Relaxed structures: bilayer GaSnTe

The layers stand free in vacuum.

The bilayer (4 Ga, 4 Sn and 4 Te atoms), relaxed in r2SCAN+rVV10:
12
Lattice="4.2944 0 0 -2.1472 3.7191 0 0 0 37.8" pbc="T T F"
Te 2.147 1.24 8.54
Ga 0 0 9.695
Sn 0 0 12.301
Sn 0 2.479 13.419
Ga 0 2.479 16.026
Te 2.147 1.24 17.186
Te 0 2.479 20.614
Ga 2.147 1.24 21.774
Sn 2.147 1.24 24.381
Sn 0 0 25.499
Ga 0 0 28.105
Te 0 2.479 29.26

One layer alone (2 Ga, 2 Sn and 2 Te atoms), relaxed in r2SCAN+rVV10:
6
Lattice="4.2944 0 0 -2.1472 3.7191 0 0 0 37.8" pbc="T T F"
Te 0 2.479 20.617
Ga 2.147 1.24 21.774
Sn 2.147 1.24 24.379
Sn 0 0 25.499
Ga 0 0 28.104
Te 0 2.479 29.261
